Relaxed structures from a DFT study of C on Si's site next to a vacancy of N in Si3N4 (P63/m); on the N site with 3 Si at 1.73 to 1.74 Å

They can include metastable forms, forms that only their symmetry keeps from distorting, and reference structures, such as a clean host or a free molecule. Many lattices were held, and may come from another functional. Learned potentials proposed many of the starting structures, and made any amorphous part.

A supercell with the defect (1 C, 95 N and 71 Si atoms, charge -1), relaxed in r2SCAN:
167
Lattice="0 -13.173 0 11.4082 -6.5865 0 -3.8027 6.5865 11.6245" pbc="T T T"
N 3.686 -2.152 0.61
C 2.423 -1.249 0.644
N 8.619 -15.339 0.727
Si 5.3 -14.703 0.71
Si 10.05 -14.353 0.732
N 5.226 -12.976 0.736
N 8.985 -11.202 0.721
Si 7.398 -10.498 0.723
N 0.021 -8.834 0.739
N 4.815 -8.818 0.733
N 7.605 -8.778 0.726
Si 1.599 -8.122 0.732
Si 9.207 -8.103 0.718
Si 6.2 -7.757 0.736
N 1.405 -6.394 0.727
N 8.998 -6.378 0.736
N 5.146 -4.572 0.723
Si 3.539 -3.859 0.691
N 1.16 -2.166 0.655
Si -0.166 -10.573 0.778
N 1.366 -11.414 0.853
Si 0.299 -2.603 2.115
N 10.372 -17.582 2.215
Si 7.788 -15.832 2.168
N 6.191 -15.151 2.156
N 10.023 -13.361 2.172
Si 5.206 -12.026 2.181
Si 9.845 -11.622 2.174
N 3.784 -11.054 2.207
N 6.599 -10.995 2.181
Si 3.99 -9.329 2.184
N 2.431 -8.569 2.184
N 10.069 -8.538 2.152
N 6.156 -6.781 2.177
Si 1.385 -5.414 2.168
Si 8.966 -5.422 2.187
Si 5.975 -5.042 2.177
N 2.771 -4.378 2.164
N 7.581 -4.381 2.18
N 0.026 -4.34 2.155
Si 2.227 -11.894 2.349
N 3.766 -2.084 3.548
Si 2.43 -0.906 3.501
N 8.602 -15.318 3.62
Si 5.384 -14.674 3.615
Si 10.018 -14.303 3.633
N 5.246 -12.952 3.642
N 8.998 -11.186 3.635
Si 7.406 -10.492 3.636
N -0.014 -8.76 3.639
N 4.825 -8.792 3.624
N 7.614 -8.772 3.617
Si 1.588 -8.1 3.628
Si 9.216 -8.099 3.608
Si 6.214 -7.745 3.621
N 1.417 -6.367 3.622
N 8.999 -6.377 3.633
N 5.145 -4.568 3.631
Si 3.559 -3.815 3.601
N 1.044 -2.035 3.572
N 1.355 -11.167 3.7
Si -0.219 -10.481 3.659
Si 0.251 -2.613 5.032
Si 5.189 -12.006 5.095
Si 2.205 -11.642 5.132
N 3.806 -10.969 5.109
N 6.604 -10.995 5.096
Si 4.014 -9.259 5.086
N 2.433 -8.543 5.081
N -1.407 -6.768 5.094
N 6.176 -6.79 5.074
Si 1.392 -5.404 5.069
Si 8.973 -5.428 5.086
Si 5.989 -5.057 5.072
Si -1.57 -5.036 5.097
N 2.778 -4.357 5.065
N 7.589 -4.388 5.075
N 0.022 -4.346 5.052
Si 7.803 -2.668 5.071
N -1.36 -1.955 5.067
N 6.212 -1.974 5.074
N 2.398 -0.178 5.136
N -1.042 2.19 5.105
N 8.615 -15.344 6.523
N 5.226 -12.963 6.546
N -0.002 -8.776 6.529
N 4.827 -8.764 6.54
N 7.612 -8.785 6.53
Si 1.592 -8.098 6.531
Si 9.206 -8.111 6.525
Si -1.385 -7.736 6.543
Si 6.228 -7.744 6.531
N 1.419 -6.366 6.522
N 9.005 -6.389 6.531
N 5.163 -4.63 6.538
Si 3.587 -3.902 6.532
N 1.021 -2.169 6.529
N 3.806 -2.191 6.537
Si 5.393 -1.515 6.534
Si 2.424 -1.148 6.539
N 1.372 -11.184 6.579
N 9 -11.201 6.57
Si -0.216 -10.494 6.551
Si 7.41 -10.504 6.557
Si 5.195 -12.022 8.004
N 3.81 -10.983 8.003
N 6.609 -11.013 8.015
Si 4.015 -9.264 7.992
N 2.435 -8.551 7.982
N -1.401 -6.815 8.012
N 6.201 -6.809 7.993
Si 1.384 -5.437 7.992
Si -1.587 -5.096 8.04
Si 6.005 -5.084 7.987
N 0 -4.403 7.997
N 2.782 -4.409 7.987
N 7.595 -4.407 7.974
Si 0.214 -2.687 7.979
Si 7.81 -2.689 7.973
N -1.372 -1.98 7.984
N 6.228 -1.976 7.987
N 2.392 -0.218 8.014
Si -2.431 1.139 7.988
Si 2.217 1.508 8.012
N -1.027 2.154 7.99
N 0.013 -8.822 9.4
N 7.615 -8.819 9.447
Si 1.587 -8.124 9.438
Si 6.235 -7.767 9.447
N 1.414 -6.395 9.44
N 5.171 -4.638 9.444
Si 3.589 -3.92 9.446
Si -2.208 -1.542 9.443
N -2.408 0.181 9.436
Si -0.211 2.646 9.439
N -2.778 4.368 9.409
Si 7.425 -10.545 9.485
N 4.816 -8.765 9.452
Si -1.374 -7.798 9.469
N -2.417 -4.709 9.525
N 1.015 -2.211 9.451
N 3.806 -2.202 9.457
Si 5.404 -1.526 9.45
Si 2.41 -1.169 9.461
N 5.213 0.201 9.456
N 1.376 1.952 9.454
Si 5.183 -12.017 10.911
N 3.797 -10.979 10.907
N 6.605 -11.024 10.935
Si 3.995 -9.255 10.905
N 2.403 -8.568 10.901
N 6.22 -6.812 10.9
Si 1.376 -5.456 10.906
Si 6.019 -5.081 10.895
N -0.029 -4.453 10.925
N 2.778 -4.421 10.898
N 7.604 -4.4 10.888
Si 0.195 -2.735 10.901
N -1.374 -1.993 10.9
N 6.257 -1.969 10.897
N 2.365 -0.213 10.915
Si -2.433 1.134 10.889
Si 2.197 1.521 10.914
N -1.031 2.138 10.875
Si -3.544 3.911 10.886
N -1.405 -6.966 10.976
Si -1.594 -5.245 11.009
